Relaxed structures from a DFT study of a free-standing 0.57 nm diameter [010] nanowire of Ni2Si (Pnma); 9 atoms per repeat

They can include metastable forms, forms that only their symmetry keeps from distorting, and reference structures, such as a clean host or a free molecule. Many lattices were held, and may come from another functional.

A wire (6 Ni and 3 Si atoms), relaxed in PBEsol:
9
Lattice="3.6987 0 0 0 16.1 0 0 -8.05 13.943" pbc="T F F"
Ni 2.774 2.794 5.273
Si 2.774 5.162 5.594
Ni 0.925 3.925 6.093
Ni 0.925 1.679 6.578
Ni 0.925 6.166 6.586
Si 2.774 2.588 7.504
Ni 2.774 4.914 7.833
Ni 0.925 3.376 8.524
Si 0.925 5.62 8.759

A wire (6 Ni and 3 Si atoms), relaxed in r2SCAN:
9
Lattice="3.6987 0 0 0 16.1 0 0 -8.05 13.943" pbc="T F F"
Ni 2.774 2.8 5.27
Si 2.774 5.164 5.596
Ni 0.925 3.926 6.089
Ni 0.925 1.674 6.582
Ni 0.925 6.168 6.584
Si 2.774 2.584 7.504
Ni 2.774 4.915 7.834
Ni 0.925 3.375 8.529
Si 0.925 5.619 8.756
